Relaxed structures from a DFT study of these cases:
- bis(ethylcyclopentadienyl)ruthenium adsorbed on a full inhibitor layer of dichlorodimethylsilane (bound by SiMe2Cl2 + H* → SiC2H6Cl* + HCl; 2.6 per nm²) on amorphous Si3N4 with 4.3 NH2 and 4.3 NH per nm²
- the reaction N-H* + Ru(EtCp)2 → N-Ru(EtCp)* + EtCpH (Ru(EtCp)2 = bis(ethylcyclopentadienyl)ruthenium) at a full inhibitor layer of dichlorodimethylsilane (bound by SiMe2Cl2 + H* → SiC2H6Cl* + HCl; 2.6 per nm²) on amorphous Si3N4 with 4.3 NH2 and 4.3 NH per nm²
- the reaction N-[C2H6ClSi]* + Ru(EtCp)2 → N-Ru(EtCp)* + [C2H6ClSi]EtCp (Ru(EtCp)2 = bis(ethylcyclopentadienyl)ruthenium) at a full inhibitor layer of dichlorodimethylsilane (bound by SiMe2Cl2 + H* → SiC2H6Cl* + HCl; 2.6 per nm²) on amorphous Si3N4 with 4.3 NH2 and 4.3 NH per nm²
- bis(ethylcyclopentadienyl)ruthenium adsorbed on a full inhibitor layer of dichlorodimethylsilane (bound by SiMe2Cl2 + H* → SiC2H6Cl* + HCl; 2.6 per nm²), less one molecule per cell, on amorphous Si3N4 with 4.3 NH2 and 4.3 NH per nm²
- the reaction N-H* + Ru(EtCp)2 → N-Ru(EtCp)* + EtCpH (Ru(EtCp)2 = bis(ethylcyclopentadienyl)ruthenium) at a full inhibitor layer of dichlorodimethylsilane (bound by SiMe2Cl2 + H* → SiC2H6Cl* + HCl; 2.6 per nm²), less one molecule per cell, on amorphous Si3N4 with 4.3 NH2 and 4.3 NH per nm²
- the reaction N-[C2H6ClSi]* + Ru(EtCp)2 → N-Ru(EtCp)* + [C2H6ClSi]EtCp (Ru(EtCp)2 = bis(ethylcyclopentadienyl)ruthenium) at a full inhibitor layer of dichlorodimethylsilane (bound by SiMe2Cl2 + H* → SiC2H6Cl* + HCl; 2.6 per nm²), less one molecule per cell, on amorphous Si3N4 with 4.3 NH2 and 4.3 NH per nm²

They can include metastable forms and reference structures, such as a clean host or a free molecule. Learned potentials proposed many of the starting structures, and made any amorphous part.

A slab (C6Cl3H43N46Si34), relaxed in r2SCAN+rVV10 with the first 39 atoms held:
132
Lattice="10.7284 0 0 0.5929 10.8538 0 0 0 25" pbc="T T F"
H 2.188 4.547 6
H 5.754 2.33 6.18
H 10.494 4.261 6.169
H 3.997 7.335 6.398
H 6.981 8.052 6.418
H 3.483 2.948 6.589
H 6.258 10.457 6.727
H 5.228 4.859 6.786
Si 1.007 4.577 6.898
H 1.956 8.568 7.009
H 10.335 1.802 7.179
N 3.734 6.919 7.282
Si 5.192 1.868 7.478
N 3.711 2.662 7.536
N 8.811 6.255 7.483
H 2.967 10.382 7.474
N 5.474 0.144 7.553
H 8.732 0.884 7.606
H 11.187 8.916 7.608
N 0.959 6.191 7.706
Si 7.428 7.49 7.714
N 8.138 0.096 7.828
Si 4.791 5.75 7.882
Si 2.231 7.385 7.867
N 10.335 8.554 8.019
N 1.193 3.546 8.275
Si 10.277 6.88 8.401
N 3.258 10.443 8.433
Si 10.619 2.415 8.501
N 6.178 6.616 8.522
Si 6.697 0.455 8.707
N 6.376 2.136 8.839
Si 2.889 3.427 8.774
Si 9.291 9.658 8.783
Si 8.696 4.95 8.914
N 7.897 8.588 8.904
N 9.094 3.269 8.985
N 3.942 4.813 9.137
N 2.371 7.853 9.543
Si 2.266 0.797 9.614
N 0.547 1.149 9.56
Si 3.482 9.258 9.632
N 9.785 5.975 9.788
Si 7.492 3.031 9.853
N 7.276 4.748 9.897
N 3.082 2.265 10
N 4.98 8.624 9.985
Si 6.63 8.928 10.027
Si 6.423 6.207 10.225
N 7.098 10.535 10.342
N 9.644 10.555 10.292
Si 3.934 5.077 10.825
N 3.421 10.559 10.803
Si 10.528 0.277 10.887
Si 1.989 7.052 11.093
N 5.01 6.274 11.242
N 6.978 7.631 11.153
N 2.314 5.329 11.279
Si 10.021 5.751 11.446
N 7.766 2.479 11.487
N 0.976 9.668 11.545
Si 8.431 10.33 11.484
Si 3.651 2.443 11.627
N 4.657 3.777 11.62
Si 4.746 7.945 11.618
N 0.403 7.034 11.742
N 10.512 4.123 11.811
N 3.051 8.004 12.111
N 4.73 1.25 12.225
N 10.471 1.349 12.275
Si 9.431 2.777 12.295
N 9.009 8.856 12.284
Si 4.348 10.703 12.268
Si 1.435 4.256 12.379
Si 10.664 8.564 12.357
H 5.037 4.021 12.529
N 8.704 6.039 12.514
Si 6.434 1.742 12.56
N 2.224 2.715 12.586
Si 7.943 7.547 12.567
N 5.184 9.266 12.664
Si 2.145 9.369 12.788
N 7.269 0.275 12.875
H 6.062 9.359 13.152
Si 1.267 1.424 13.267
H 8.581 5.358 13.259
N 2.895 10.833 13.299
H 7.758 0.114 13.747
N 0.888 8.742 13.834
N 9.048 3.267 13.903
N 6.238 2.728 13.962
H 6.951 3.453 14.048
N 1.343 4.899 13.992
H 0.932 5.826 14.048
H 4.762 5.657 14.068
N 7.263 7.855 14.126
H 9.828 3.748 14.338
H 4.122 7.282 14.341
H 2.237 4.942 14.469
H 7.808 8.613 14.535
H 8.686 2.595 14.57
C 4.694 6.47 14.794
N 0.94 1.841 14.889
H 3.937 0.451 14.986
H 6.169 10.611 15.037
H 0.94 2.834 15.089
H 0.184 1.38 15.379
Si 6.356 7.066 15.356
C 4.91 0.499 15.479
Si 5.621 2.203 15.492
H 9.854 6.798 15.519
Si 0.57 8.802 15.493
H 3.597 3.575 15.566
H 4.139 6.102 15.66
Cl 9.71 10.192 15.785
Cl 7.411 5.374 15.976
H 2.297 10.451 16.114
C 10.617 7.22 16.178
C 4.389 3.34 16.282
H 0.678 6.472 16.294
H 2.876 8.797 16.336
H 4.761 0.228 16.528
C 2.01 9.456 16.459
H 4.841 4.26 16.647
H 5.438 8.902 16.701
Cl 7.252 2.072 16.807
C 6.22 8.156 16.846
H 3.926 2.822 17.125
H 7.154 8.68 17.061
H 10.155 7.375 17.155
H 1.773 9.506 17.524
H 5.961 7.552 17.718

A slab (C20Cl3H61N46RuSi34), relaxed in r2SCAN+rVV10 with the first 39 atoms held:
165
Lattice="10.7284 0 0 0.5929 10.8538 0 0 0 30" pbc="T T F"
H 2.188 4.547 6
H 5.754 2.33 6.18
H 10.494 4.261 6.169
H 3.997 7.335 6.398
H 6.981 8.052 6.417
H 3.483 2.948 6.589
H 6.258 10.457 6.727
H 5.228 4.859 6.786
Si 1.007 4.577 6.898
H 1.956 8.568 7.009
H 10.335 1.802 7.178
N 3.734 6.919 7.282
Si 5.192 1.868 7.478
N 3.711 2.662 7.536
N 8.811 6.255 7.483
H 2.967 10.382 7.474
N 5.474 0.144 7.553
H 8.732 0.884 7.606
H 11.187 8.916 7.608
N 0.959 6.191 7.706
Si 7.428 7.49 7.714
N 8.138 0.096 7.828
Si 4.791 5.75 7.882
Si 2.231 7.385 7.867
N 10.335 8.554 8.019
N 1.193 3.546 8.275
Si 10.277 6.88 8.401
N 3.258 10.443 8.433
Si 10.619 2.415 8.501
N 6.178 6.616 8.522
Si 6.697 0.455 8.707
N 6.376 2.136 8.839
Si 2.889 3.427 8.774
Si 9.291 9.658 8.783
Si 8.696 4.95 8.914
N 7.897 8.588 8.904
N 9.094 3.269 8.985
N 3.942 4.813 9.137
N 2.371 7.853 9.543
Si 2.254 0.8 9.619
N 0.537 1.158 9.577
Si 3.471 9.262 9.636
Si 7.499 3.029 9.843
N 9.787 5.968 9.789
N 7.272 4.743 9.891
N 3.067 2.272 10.012
N 4.969 8.624 9.981
Si 6.62 8.923 10.017
Si 6.417 6.199 10.22
N 7.097 10.53 10.34
N 9.654 10.546 10.297
Si 3.927 5.071 10.823
N 3.398 10.56 10.81
Si 10.529 0.292 10.92
Si 1.988 7.045 11.083
N 6.971 7.624 11.135
N 2.301 5.32 11.245
N 5.005 6.268 11.244
Si 10.026 5.737 11.448
N 7.778 2.465 11.467
Si 8.436 10.304 11.47
N 4.629 3.773 11.641
Si 4.733 7.943 11.614
N 0.976 9.677 11.568
Si 3.626 2.433 11.652
N 0.404 7.025 11.731
N 10.532 4.117 11.829
N 3.04 8 12.117
N 4.723 1.235 12.218
N 10.461 1.346 12.323
Si 9.439 2.778 12.306
Si 10.659 8.553 12.332
N 9.002 8.833 12.273
Si 4.324 10.696 12.273
Si 1.461 4.249 12.389
Si 6.443 1.713 12.495
H 5.016 4.03 12.542
N 8.686 6.016 12.496
Si 7.93 7.525 12.544
N 2.213 2.685 12.64
N 5.177 9.263 12.656
Si 2.131 9.364 12.822
N 7.256 0.242 12.858
H 6.097 9.41 13.041
H 8.625 5.357 13.27
N 2.905 10.815 13.344
Si 1.241 1.423 13.411
H 7.812 0.165 13.702
N 0.855 8.709 13.827
N 6.3 2.699 13.891
N 9.044 3.295 13.909
H 6.918 3.504 13.933
N 1.542 5.021 13.94
H 1.675 6.026 13.899
H 4.441 6.115 13.953
N 7.21 7.852 14.086
H 9.917 3.529 14.383
H 8.559 2.643 14.514
H 2.258 4.614 14.527
H 7.698 8.663 14.462
H 4.001 7.7 14.57
C 4.515 6.772 14.823
H 4.063 0.314 14.936
H 6.357 10.654 14.908
N 0.744 1.818 14.987
H 10.402 6.042 15.042
H 10.582 1.328 15.105
H 9.001 7.081 15.153
H 4.388 4.296 15.261
Si 6.253 7.135 15.316
C 5.042 0.455 15.396
Si 5.609 2.212 15.376
Si 11.08 8.366 15.395
H 3.323 2.925 15.647
C 9.984 6.901 15.567
H 3.999 6.3 15.66
Cl 7.082 5.289 15.827
C 4.283 3.404 15.872
Cl 9.788 9.957 16.005
H 0.732 4.826 16.082
H 2.094 7.063 16.284
H 2.654 8.726 16.319
H 4.987 0.149 16.441
C 1.798 8.089 16.517
H 9.86 6.646 16.623
H 3.357 10.445 16.584
H 9.767 3.007 16.827
H 5.578 8.948 16.841
Cl 7.118 2.155 16.851
H 4.299 3.694 16.921
H 1.834 3.76 16.881
C 6.316 8.145 16.87
H 7.3 8.589 17.037
Ru 1.241 1.915 17.119
C 0.878 4.358 17.06
C 2.368 0.146 17.416
C 10.411 3.566 17.503
H 1.552 8.124 17.577
H 6.083 7.503 17.723
H 0.897 10.173 17.729
H 4.004 1.616 17.837
C 1.077 0.013 18.005
C 3.014 1.251 18.057
C 1.13 5.275 18.201
H 1.985 5.929 18.274
H 7.291 4.839 18.571
C 9.987 4.055 18.72
H 3.552 4.222 18.918
C 0.953 1.02 19.026
C 2.163 1.76 19.102
H 8.417 2.685 19.134
C 10.902 5.089 19.14
C 8.81 3.624 19.526
H 0.075 1.192 19.633
H 4.627 3.019 19.636
C 7.696 4.674 19.57
C 3.735 3.625 19.813
H 8.071 5.629 19.944
C 2.528 2.762 20.15
H 10.837 5.609 20.089
H 6.884 4.348 20.224
H 1.663 3.394 20.365
H 9.149 3.425 20.551
H 3.958 4.313 20.63
H 2.735 2.205 21.073

A slab (C13Cl3H51N46RuSi34), relaxed in r2SCAN+rVV10 with the first 39 atoms held:
148
Lattice="10.7284 0 0 0.5929 10.8538 0 0 0 30" pbc="T T F"
H 2.188 4.547 6
H 5.754 2.33 6.18
H 10.494 4.261 6.169
H 3.997 7.335 6.398
H 6.981 8.052 6.417
H 3.483 2.948 6.589
H 6.258 10.457 6.727
H 5.228 4.859 6.786
Si 1.007 4.577 6.898
H 1.956 8.568 7.009
H 10.335 1.802 7.178
N 3.734 6.919 7.282
Si 5.192 1.868 7.478
N 3.711 2.662 7.536
N 8.811 6.255 7.483
H 2.967 10.382 7.474
N 5.474 0.144 7.553
H 8.732 0.884 7.606
H 11.187 8.916 7.608
N 0.959 6.191 7.706
Si 7.428 7.49 7.714
N 8.138 0.096 7.828
Si 4.791 5.75 7.882
Si 2.231 7.385 7.867
N 10.335 8.554 8.019
N 1.193 3.546 8.275
Si 10.277 6.88 8.401
N 3.258 10.443 8.433
Si 10.619 2.415 8.501
N 6.178 6.616 8.522
Si 6.697 0.455 8.707
N 6.376 2.136 8.839
Si 2.889 3.427 8.774
Si 9.291 9.658 8.783
Si 8.696 4.95 8.914
N 7.897 8.588 8.904
N 9.094 3.269 8.985
N 3.942 4.813 9.137
N 2.371 7.853 9.543
N 0.553 1.153 9.549
Si 2.268 0.799 9.608
Si 3.481 9.258 9.63
N 9.792 5.971 9.797
Si 7.493 3.031 9.851
N 7.277 4.749 9.898
N 3.09 2.263 9.991
N 4.978 8.621 9.981
Si 6.626 8.927 10.022
Si 6.422 6.208 10.227
N 7.096 10.534 10.334
N 9.646 10.562 10.28
Si 3.937 5.079 10.832
N 3.424 10.561 10.796
Si 10.53 0.287 10.874
Si 1.996 7.064 11.108
N 5.009 6.279 11.248
N 6.972 7.634 11.155
N 2.329 5.341 11.342
N 7.773 2.47 11.476
Si 10.025 5.759 11.464
N 0.985 9.671 11.509
Si 8.435 10.323 11.463
Si 3.665 2.447 11.612
N 4.676 3.778 11.61
Si 4.75 7.954 11.621
N 0.411 7.039 11.762
N 10.516 4.14 11.876
N 3.054 8.022 12.119
N 4.737 1.252 12.21
N 10.477 1.356 12.252
Si 9.428 2.766 12.308
Si 10.669 8.583 12.338
N 9.017 8.852 12.251
Si 4.35 10.711 12.256
Si 1.443 4.247 12.418
Si 6.447 1.721 12.533
H 5.066 4.022 12.515
N 8.702 6.048 12.529
N 2.241 2.722 12.564
Si 7.945 7.558 12.567
N 5.192 9.281 12.655
Si 2.145 9.402 12.77
N 7.259 0.246 12.855
H 6.096 9.412 13.084
Si 1.271 1.451 13.272
H 8.578 5.365 13.273
N 2.904 10.851 13.283
H 7.788 0.136 13.712
N 0.869 8.822 13.821
N 6.283 2.664 13.948
N 9 3.203 13.92
H 6.987 3.39 14.068
N 1.389 4.842 14.112
N 7.28 7.918 14.121
H 0.725 5.61 14.198
H 4.474 6.227 14.15
H 9.82 3.513 14.444
H 2.284 5.248 14.382
H 8.603 2.466 14.493
H 7.759 8.753 14.451
H 3.519 3.467 14.71
H 4.145 7.873 14.687
N 0.88 1.89 14.841
H 3.869 0.349 14.901
C 4.595 6.923 14.985
H 6.13 10.621 15.138
H 0.299 1.186 15.287
Si 5.43 2.229 15.38
Si 6.375 7.221 15.407
H 9.428 7.285 15.413
Si 11.185 8.987 15.446
C 4.792 0.497 15.46
C 4.092 3.456 15.643
Cl 9.687 10.493 15.713
H 4.492 4.448 15.836
Cl 7.229 5.373 15.838
H 4.056 6.53 15.85
H 10.951 6.613 15.973
C 10.301 7.486 16.038
Ru 1.032 3.459 16.082
H 2.278 10.49 16.166
H 3.409 3.173 16.449
H 2.697 8.794 16.433
H 4.571 0.306 16.514
C 1.886 9.525 16.497
C 6.543 8.244 16.942
H 5.831 9.07 16.944
Cl 6.74 2.283 17.011
H 9.965 7.579 17.072
H 7.546 8.664 17.051
H 9.256 2.727 17.185
H 9.813 5.336 17.176
H 1.896 6.645 17.211
C 10.211 3.16 17.439
C 10.522 4.568 17.43
H 1.586 9.605 17.544
H 6.34 7.619 17.814
C 0.646 2.459 17.883
C 1.141 4.754 17.877
H 0.75 1.391 18.01
H 3.902 5.298 17.97
C 1.663 3.444 18.117
C 1.864 6.048 18.126
H 2.669 3.228 18.449
C 3.283 5.879 18.656
H 1.284 6.644 18.842
H 3.757 6.853 18.794
H 3.289 5.367 19.62

A slab (C18Cl2H56N46RuSi33), relaxed in r2SCAN+rVV10 with the first 39 atoms held:
156
Lattice="10.7284 0 0 0.5929 10.8538 0 0 0 30" pbc="T T F"
H 2.188 4.547 6
H 5.754 2.33 6.18
H 10.494 4.261 6.169
H 3.997 7.335 6.398
H 6.981 8.052 6.417
H 3.483 2.948 6.589
H 6.258 10.457 6.727
H 5.228 4.859 6.786
Si 1.007 4.577 6.898
H 1.956 8.568 7.009
H 10.335 1.802 7.178
N 3.734 6.919 7.282
Si 5.192 1.868 7.478
N 3.711 2.662 7.536
N 8.811 6.255 7.483
H 2.967 10.382 7.474
N 5.474 0.144 7.553
H 8.732 0.884 7.606
H 11.187 8.916 7.608
N 0.959 6.191 7.706
Si 7.428 7.49 7.714
N 8.138 0.096 7.828
Si 4.791 5.75 7.882
Si 2.231 7.385 7.867
N 10.335 8.554 8.019
N 1.193 3.546 8.275
Si 10.277 6.88 8.401
N 3.258 10.443 8.433
Si 10.619 2.415 8.501
N 6.178 6.616 8.522
Si 6.697 0.455 8.707
N 6.376 2.136 8.839
Si 2.889 3.427 8.774
Si 9.291 9.658 8.783
Si 8.696 4.95 8.914
N 7.897 8.588 8.904
N 9.094 3.269 8.985
N 3.942 4.813 9.137
N 2.371 7.853 9.543
Si 2.259 0.795 9.613
N 0.539 1.143 9.561
Si 3.482 9.26 9.636
Si 7.496 3.031 9.841
N 9.792 5.969 9.789
N 7.275 4.746 9.894
N 3.073 2.26 9.994
N 4.981 8.63 9.998
Si 6.632 8.926 10.027
Si 6.418 6.203 10.223
N 7.098 10.534 10.346
N 9.643 10.531 10.301
Si 3.926 5.083 10.825
N 3.411 10.561 10.81
Si 10.524 0.268 10.886
Si 1.99 7.06 11.095
N 5.008 6.275 11.241
N 6.977 7.628 11.156
N 2.307 5.339 11.279
Si 10.038 5.736 11.447
N 7.786 2.458 11.457
Si 8.427 10.325 11.494
Si 3.642 2.439 11.622
N 4.635 3.773 11.592
Si 4.757 7.946 11.632
N 0.975 9.669 11.565
N 0.401 7.039 11.74
N 10.53 4.106 11.814
N 3.056 8.01 12.123
N 4.727 1.253 12.236
N 10.456 1.338 12.275
Si 9.427 2.776 12.27
N 8.996 8.851 12.312
Si 4.346 10.704 12.275
Si 1.464 4.259 12.397
Si 10.654 8.561 12.361
Si 6.436 1.758 12.532
H 5.107 3.972 12.469
N 8.708 6.014 12.501
N 2.208 2.686 12.577
Si 7.945 7.518 12.568
N 5.187 9.269 12.692
Si 2.144 9.366 12.806
N 7.257 0.285 12.878
H 6.111 9.436 13.063
Si 1.242 1.406 13.24
H 8.629 5.347 13.266
N 2.902 10.831 13.318
H 7.719 0.117 13.762
N 6.235 2.871 13.796
N 0.874 8.741 13.846
N 9.024 3.23 13.89
N 1.568 4.993 13.95
H 4.891 5.443 13.96
H 1.323 5.973 14.01
H 6.935 3.543 14.068
N 7.252 7.76 14.13
H 4.069 6.969 14.268
H 8.5 2.567 14.449
H 9.864 3.457 14.412
H 5.511 2.742 14.487
H 7.694 8.582 14.536
H 1.178 4.476 14.727
C 4.729 6.218 14.709
N 0.759 1.842 14.838
H 3.593 0.727 15.238
H 10.667 1.355 15.181
Si 6.302 6.964 15.317
H 9.758 6.744 15.351
H 1.482 1.785 15.548
H 4.196 5.748 15.538
Si 0.517 8.719 15.491
H 3.07 3.369 15.589
C 4.126 1.404 15.892
Cl 9.72 10.18 15.882
C 3.839 2.796 16.087
Cl 7.403 5.36 16.116
C 10.479 7.136 16.07
H 0.53 6.381 16.209
H 2.399 10.151 16.273
H 2.76 8.425 16.387
H 5.376 8.968 16.394
C 1.977 9.178 16.529
H 5.763 0.125 16.735
C 5.276 1.087 16.678
C 6.024 8.148 16.718
C 4.807 3.316 17.001
H 9.962 7.261 17.024
H 6.967 8.571 17.075
H 4.866 4.336 17.345
C 5.708 2.265 17.364
H 7.785 2.602 17.538
H 5.542 7.65 17.561
H 1.703 9.182 17.586
H 0.876 0.822 18.041
Ru 3.667 1.758 17.998
C 6.94 2.378 18.204
H 7.157 1.4 18.646
C 1.703 1.079 18.685
H 6.718 4.434 18.857
H 3.381 9.989 18.926
H 1.388 3.264 19.062
H 6.287 10.188 19.127
C 2.708 0.184 19.166
C 1.969 2.371 19.232
C 6.866 3.444 19.289
H 7.791 3.47 19.867
C 3.6 0.914 20.016
H 6.037 3.245 19.97
C 3.135 2.267 20.05
H 5.275 9.146 20.124
C 5.979 9.979 20.153
H 3.589 3.07 20.61
H 6.853 9.652 20.718
C 4.76 0.361 20.786
H 5.514 1.146 20.895
H 4.425 0.12 21.802

A slab (C18Cl2H56N46RuSi33), relaxed in r2SCAN+rVV10 with the first 39 atoms held:
156
Lattice="10.7284 0 0 0.5929 10.8538 0 0 0 30" pbc="T T F"
H 2.188 4.547 6
H 5.754 2.33 6.18
H 10.494 4.261 6.169
H 3.997 7.335 6.398
H 6.981 8.052 6.418
H 3.483 2.948 6.589
H 6.258 10.457 6.727
H 5.228 4.859 6.786
Si 1.007 4.577 6.898
H 1.956 8.568 7.009
H 10.335 1.802 7.178
N 3.734 6.919 7.282
Si 5.192 1.868 7.478
N 3.711 2.662 7.536
N 8.811 6.255 7.483
H 2.967 10.382 7.474
N 5.474 0.144 7.553
H 8.732 0.884 7.606
H 11.187 8.916 7.608
N 0.959 6.191 7.706
Si 7.428 7.49 7.714
N 8.138 0.096 7.828
Si 4.791 5.75 7.882
Si 2.231 7.385 7.867
N 10.335 8.554 8.019
N 1.193 3.546 8.275
Si 10.277 6.88 8.401
N 3.258 10.443 8.433
Si 10.619 2.415 8.501
N 6.178 6.616 8.522
Si 6.697 0.455 8.707
N 6.376 2.136 8.839
Si 2.889 3.427 8.774
Si 9.291 9.658 8.783
Si 8.696 4.95 8.914
N 7.897 8.588 8.904
N 9.094 3.269 8.985
N 3.942 4.813 9.137
N 2.371 7.853 9.543
Si 2.258 0.795 9.614
N 0.538 1.141 9.557
Si 3.481 9.261 9.637
Si 7.497 3.029 9.846
N 9.787 5.975 9.787
N 7.277 4.747 9.898
N 3.073 2.259 9.994
N 4.98 8.631 9.997
Si 6.631 8.927 10.026
Si 6.419 6.204 10.224
N 7.099 10.534 10.347
N 9.645 10.53 10.302
Si 3.932 5.08 10.825
N 3.409 10.561 10.812
Si 10.528 0.266 10.888
Si 1.991 7.056 11.098
N 5.009 6.277 11.243
N 6.976 7.63 11.155
N 2.312 5.333 11.283
Si 10.026 5.743 11.442
N 7.791 2.45 11.46
Si 8.429 10.323 11.494
Si 3.651 2.441 11.618
N 4.649 3.771 11.585
Si 4.755 7.949 11.632
N 0.971 9.66 11.559
N 0.401 7.031 11.748
N 10.516 4.115 11.803
N 3.055 8.005 12.124
N 4.725 1.251 12.235
N 10.476 1.338 12.272
Si 9.437 2.763 12.274
N 8.993 8.848 12.316
Si 4.338 10.707 12.283
Si 1.438 4.248 12.376
Si 10.653 8.557 12.366
Si 6.437 1.75 12.539
H 5.138 3.955 12.459
N 8.705 6.02 12.504
N 2.221 2.707 12.578
Si 7.937 7.522 12.571
N 5.181 9.271 12.694
Si 2.141 9.363 12.801
N 7.26 0.279 12.88
H 6.106 9.443 13.061
H 8.578 5.333 13.242
Si 1.27 1.418 13.268
N 2.892 10.825 13.32
H 7.711 0.103 13.768
N 6.229 2.876 13.794
N 0.878 8.735 13.845
N 9.051 3.239 13.891
H 4.895 5.42 13.941
N 1.347 4.876 13.996
H 7.001 3.451 14.103
H 0.992 5.826 14.055
N 7.225 7.748 14.128
H 9.828 3.72 14.332
H 4.027 6.909 14.345
H 8.705 2.535 14.531
H 5.572 2.671 14.535
H 2.238 4.854 14.48
H 7.625 8.591 14.534
C 4.724 6.157 14.727
N 0.935 1.843 14.89
H 0.865 2.839 15.065
Si 6.306 6.915 15.317
H 0.207 1.343 15.383
H 4.102 0.034 15.488
H 9.69 6.889 15.473
Si 0.536 8.792 15.493
H 4.263 5.638 15.573
Cl 9.753 10.277 15.805
C 4.611 0.808 16.045
H 3.115 2.457 15.972
Cl 7.422 5.3 16.052
C 10.478 7.246 16.14
H 0.489 6.446 16.233
H 2.35 10.323 16.21
C 4.089 2.117 16.292
H 2.812 8.624 16.369
H 5.444 8.904 16.533
C 1.988 9.334 16.499
C 5.91 0.733 16.639
H 7.16 10.732 16.624
C 6.06 8.033 16.772
C 5.072 2.842 17.038
H 8.237 2.563 17.09
H 10.031 7.405 17.124
H 7.021 8.391 17.15
C 6.207 1.994 17.253
H 4.992 3.862 17.382
H 5.573 7.485 17.581
H 1.726 9.354 17.559
C 7.503 2.392 17.889
Ru 4.427 1.116 18.191
H 8.155 0.388 18.429
H 7.37 3.359 18.381
H 1.593 0.73 18.696
H 3.769 9.391 18.741
C 8.065 1.378 18.878
C 2.552 0.645 19.184
H 9.056 1.681 19.222
C 3.985 10.343 19.202
H 6.461 9.028 19.461
H 7.407 1.295 19.743
C 3.221 1.679 19.908
C 5.173 10.65 19.939
H 2.849 2.679 20.075
C 6.245 9.678 20.313
C 4.466 1.155 20.374
H 7.167 10.218 20.537
H 5.197 1.688 20.963
H 4.938 8.25 21.299
C 5.838 8.828 21.519
H 6.631 8.131 21.795
H 5.622 9.459 22.383

A slab (C18Cl2H56N46RuSi33), relaxed in r2SCAN+rVV10 with the first 39 atoms held:
156
Lattice="10.7284 0 0 0.5929 10.8538 0 0 0 30" pbc="T T F"
H 2.188 4.547 6
H 5.754 2.33 6.18
H 10.494 4.261 6.169
H 3.997 7.335 6.398
H 6.981 8.052 6.418
H 3.483 2.948 6.589
H 6.258 10.457 6.727
H 5.228 4.859 6.786
Si 1.007 4.577 6.898
H 1.956 8.568 7.009
H 10.335 1.802 7.178
N 3.734 6.919 7.282
Si 5.192 1.868 7.478
N 3.711 2.662 7.536
N 8.811 6.255 7.483
H 2.967 10.382 7.474
N 5.474 0.144 7.553
H 8.732 0.884 7.606
H 11.187 8.916 7.608
N 0.959 6.191 7.706
Si 7.428 7.49 7.714
N 8.138 0.096 7.828
Si 4.791 5.75 7.882
Si 2.231 7.385 7.867
N 10.335 8.554 8.019
N 1.193 3.546 8.275
Si 10.277 6.88 8.401
N 3.258 10.443 8.433
Si 10.619 2.415 8.501
N 6.178 6.616 8.522
Si 6.697 0.455 8.707
N 6.376 2.136 8.839
Si 2.889 3.427 8.774
Si 9.291 9.658 8.783
Si 8.696 4.95 8.914
N 7.897 8.588 8.904
N 9.094 3.269 8.985
N 3.942 4.813 9.137
N 2.371 7.853 9.543
Si 2.26 0.795 9.614
N 0.54 1.143 9.559
Si 3.482 9.26 9.636
Si 7.494 3.031 9.843
N 9.792 5.969 9.788
N 7.274 4.747 9.893
N 3.076 2.259 9.994
N 4.981 8.63 9.997
Si 6.633 8.925 10.028
Si 6.419 6.204 10.223
N 7.098 10.534 10.347
N 9.643 10.531 10.3
Si 3.926 5.083 10.826
N 3.413 10.561 10.811
Si 10.522 0.27 10.885
Si 1.989 7.06 11.094
N 5.009 6.277 11.241
N 6.981 7.626 11.153
N 2.306 5.339 11.277
Si 10.038 5.737 11.446
N 7.78 2.462 11.46
Si 8.427 10.324 11.494
Si 3.645 2.439 11.622
N 4.636 3.775 11.596
Si 4.752 7.947 11.63
N 0.975 9.672 11.565
N 0.401 7.04 11.74
N 10.53 4.106 11.812
N 3.053 8.011 12.12
N 4.728 1.254 12.239
N 10.452 1.341 12.27
Si 9.423 2.779 12.27
N 8.997 8.851 12.311
Si 4.348 10.705 12.277
Si 1.462 4.259 12.394
Si 10.656 8.562 12.362
Si 6.437 1.756 12.539
H 5.099 3.978 12.478
N 8.71 6.014 12.499
N 2.209 2.687 12.573
Si 7.947 7.518 12.566
N 5.187 9.268 12.688
Si 2.145 9.369 12.805
N 7.264 0.287 12.877
H 6.1 9.413 13.093
Si 1.24 1.409 13.235
H 8.621 5.341 13.258
N 2.903 10.834 13.32
H 7.711 0.104 13.765
N 6.227 2.848 13.823
N 0.878 8.741 13.846
N 9.014 3.243 13.886
N 1.574 4.991 13.946
H 4.866 5.467 13.995
H 1.337 5.972 14.013
H 6.918 3.525 14.107
N 7.259 7.765 14.13
H 4.08 7.029 14.213
H 8.502 2.574 14.448
H 9.857 3.473 14.402
H 5.502 2.7 14.511
H 7.74 8.561 14.543
H 1.201 4.473 14.731
C 4.707 6.28 14.704
N 0.735 1.861 14.815
H 10.645 1.372 15.155
H 3.167 3.368 15.25
Si 6.284 7.006 15.322
H 3.593 0.693 15.397
H 9.8 6.721 15.385
H 1.443 1.858 15.545
H 4.135 5.865 15.535
Si 0.539 8.717 15.495
Cl 9.723 10.154 15.884
C 3.772 2.853 15.985
C 4.009 1.44 16.061
C 10.53 7.124 16.09
Cl 7.337 5.393 16.171
H 0.595 6.38 16.216
H 2.817 8.496 16.316
H 5.411 9.07 16.299
H 2.373 10.207 16.277
C 2.007 9.206 16.512
C 6.019 8.244 16.679
C 4.531 3.475 17.025
H 6.969 8.651 17.034
C 4.911 1.208 17.146
H 10.03 7.246 17.053
H 4.571 4.531 17.235
H 5.291 0.247 17.461
H 0.402 0.967 17.531
H 5.5 7.799 17.53
H 1.771 9.162 17.577
C 5.247 2.466 17.744
Ru 3.088 2.123 17.92
H 0.574 3.627 17.969
C 1.033 1.454 18.26
H 7.244 2.659 18.408
C 1.116 2.859 18.501
C 6.236 2.69 18.843
H 6.244 4.856 18.916
C 1.905 0.798 19.182
H 2.662 10.587 19.246
H 6.187 1.853 19.546
C 2.039 3.064 19.573
C 6.054 4.011 19.579
C 2.532 1.789 20.005
H 2.32 4.018 19.994
H 5.035 4.105 19.961
H 4.709 0.1 20.115
H 6.745 4.087 20.419
C 4.189 0.199 21.069
C 3.464 1.537 21.149
H 4.19 2.353 21.203
H 4.084 10.218 21.155
H 4.919 0.103 21.874
H 2.891 1.582 22.084
